Relaxed surfaces of LiMg3Sb4Cu4 (P-43m)

Miller indices refer to the conventional cell with roughly a = 6.2 Å. A slab's termination, or an adsorbate's site, needn't be the most stable one. Unless it was free, the lattice is the bulk crystal's, which may come from another functional.

A (110) slab (12 Cu, 3 Li, 9 Mg and 12 Sb atoms), relaxed in r2SCAN with the first 12 atoms held:
36
Lattice="6.1414 0 0 0 8.6853 0 0 0 25.2028" pbc="T T F"
Mg 0 0 11.503
Sb 3.071 0 11.503
Cu 4.625 2.198 11.503
Li 0 4.343 11.503
Sb 3.071 4.343 11.503
Cu 4.625 6.488 11.503
Cu 1.517 4.343 13.648
Cu 1.517 0 13.7
Sb 0 2.171 13.674
Mg 3.071 2.171 13.674
Sb 0 6.514 13.674
Mg 3.071 6.514 13.674
Sb 2.999 4.343 7.043
Sb 3.081 0 7.115
Li 6.106 0 7.203
Mg 6.099 4.343 7.214
Cu 4.415 2.187 7.307
Cu 4.415 6.499 7.307
Cu 1.532 0 9.288
Sb 6.133 2.167 9.274
Sb 6.133 6.518 9.274
Mg 3.008 2.18 9.371
Cu 1.522 4.343 9.367
Mg 3.008 6.505 9.371
Li 6.028 0 15.717
Cu 4.629 2.152 15.842
Mg 6.076 4.343 15.819
Cu 4.629 6.534 15.842
Sb 3.064 0 15.889
Sb 3.046 4.343 15.913
Cu 1.266 0 17.765
Cu 1.31 4.343 17.923
Mg 2.987 2.148 17.98
Mg 2.987 6.537 17.98
Sb 6.027 2.166 18.143
Sb 6.027 6.519 18.143

A (100) slab (8 Cu, 2 Li, 6 Mg and 8 Sb atoms), relaxed in r2SCAN with the first 10 atoms held:
24
Lattice="6.1414 0 0 0 6.1414 0 0 0 26.6029" pbc="T T F"
Sb 0 0 11.748
Mg 3.071 0 11.748
Mg 0 3.071 11.748
Sb 3.071 3.071 11.748
Cu 4.625 1.517 13.301
Cu 1.517 4.625 13.301
Li 0 0 14.818
Sb 3.071 0 14.818
Sb 0 3.071 14.818
Mg 3.071 3.071 14.818
Cu 1.517 4.625 7.639
Sb 3.122 0.031 8.651
Mg 3.204 2.937 8.705
Sb 6.11 3.019 8.651
Li 5.972 0.17 8.757
Cu 1.518 1.516 10.207
Cu 4.625 4.623 10.207
Cu 1.509 1.518 16.334
Cu 4.624 4.632 16.334
Mg 0.123 3.2 17.835
Mg 2.941 6.019 17.835
Sb 3.047 3.095 17.959
Sb 0.018 6.123 17.976
Cu 4.602 1.539 19.052

A (210) slab (16 Cu, 4 Li, 12 Mg and 16 Sb atoms), relaxed in r2SCAN with the first 14 atoms held:
48
Lattice="6.1414 0 0 0 13.7327 0 0 0 25.273" pbc="T T F"
Cu 1.517 10.308 11.23
Cu 4.625 3.458 11.263
Li 0 5.493 11.942
Sb 3.071 5.493 11.942
Sb 0 12.359 11.942
Mg 3.071 12.359 11.942
Cu 4.625 7.528 12.62
Cu 1.517 0.678 12.653
Sb 0 2.747 13.315
Mg 3.071 2.747 13.315
Mg 0 9.613 13.315
Sb 3.071 9.613 13.315
Cu 1.517 4.815 13.977
Cu 4.625 11.698 14.01
Cu 1.367 11.968 7.646
Sb 6.01 0.185 7.678
Sb 2.886 6.903 7.741
Mg 3.125 0.121 7.868
Mg 5.837 6.644 8.012
Cu 1.411 2.045 8.6
Cu 4.37 8.793 8.634
Mg 3.185 4.273 9.057
Sb 3.087 10.977 9.128
Sb 0.036 4.097 9.216
Li 5.958 10.912 9.393
Cu 1.498 6.153 9.931
Cu 4.617 13.031 9.903
Sb 3.075 1.426 10.54
Mg 6.101 1.324 10.593
Mg 2.962 8.174 10.615
Sb 6.113 8.257 10.559
Li 6.009 0.069 14.568
Sb 6.14 6.823 14.709
Mg 3.005 6.929 14.653
Sb 3.075 13.724 14.68
Cu 4.626 2.044 15.348
Cu 1.489 8.922 15.387
Sb 3.099 4.129 16.049
Mg 2.959 11.01 16.016
Sb 0.008 11.042 16.105
Mg 0.1 3.99 16.18
Cu 1.279 13.234 16.512
Cu 4.461 6.22 16.597
Mg 2.806 1.562 17.268
Li 0.148 7.993 17.414
Sb 5.977 1.358 17.518
Sb 2.969 8.095 17.534
Cu 4.587 9.935 17.665

A (221) slab (20 Cu, 5 Li, 15 Mg and 20 Sb atoms), relaxed in r2SCAN with the first 20 atoms held:
60
Lattice="8.6853 0 0 4.3426 13.0279 0 0 0 24.5557" pbc="T T F"
Cu 4.343 5.058 10.712
Cu 8.685 5.04 10.761
Sb 0 0 11.254
Sb 4.343 0 11.254
Mg 2.171 6.514 11.254
Mg 6.514 6.514 11.254
Cu 2.145 1.465 11.772
Cu 6.54 1.465 11.772
Mg 4.343 2.895 12.278
Li 8.685 2.895 12.278
Sb 6.514 9.409 12.278
Sb 10.857 9.409 12.278
Cu 4.343 10.848 12.759
Cu 8.685 10.83 12.808
Sb 4.343 5.79 13.301
Sb 8.685 5.79 13.301
Mg 6.514 12.304 13.301
Mg 10.857 12.304 13.301
Cu 6.54 7.255 13.819
Cu 10.83 7.255 13.819
Sb 8.685 1.477 7.141
Sb 4.343 1.526 7.196
Cu 2.157 2.603 7.921
Cu 6.528 2.603 7.921
Sb 6.454 10.689 8.032
Sb 10.916 10.689 8.032
Cu 8.685 12.066 7.986
Li 4.343 4.333 8.221
Mg 8.685 4.255 8.257
Cu 4.343 12.209 8.536
Mg 2.274 0.353 9.151
Mg 6.412 0.353 9.151
Sb 8.685 7.147 9.162
Sb 4.343 7.194 9.208
Cu 6.517 8.624 9.619
Cu 10.854 8.624 9.619
Mg 8.685 10.195 10
Li 4.343 10.087 10.137
Sb 2.176 3.625 10.273
Sb 6.509 3.625 10.273
Li 8.685 8.618 14.137
Mg 4.343 8.639 14.24
Sb 2.185 2.193 14.503
Sb 6.5 2.193 14.503
Cu 8.685 3.607 14.737
Cu 4.343 3.633 14.768
Mg 2.153 5.11 15.375
Mg 6.533 5.11 15.375
Sb 4.343 11.544 15.492
Sb 8.685 11.586 15.537
Cu 6.509 12.954 15.849
Cu 10.861 12.954 15.849
Li 4.343 1.394 16.216
Mg 8.685 1.416 16.277
Sb 6.524 7.73 16.49
Sb 10.847 7.73 16.49
Cu 8.685 9.112 16.577
Cu 4.343 9.06 16.747
Mg 6.518 10.501 17.072
Mg 10.852 10.501 17.072
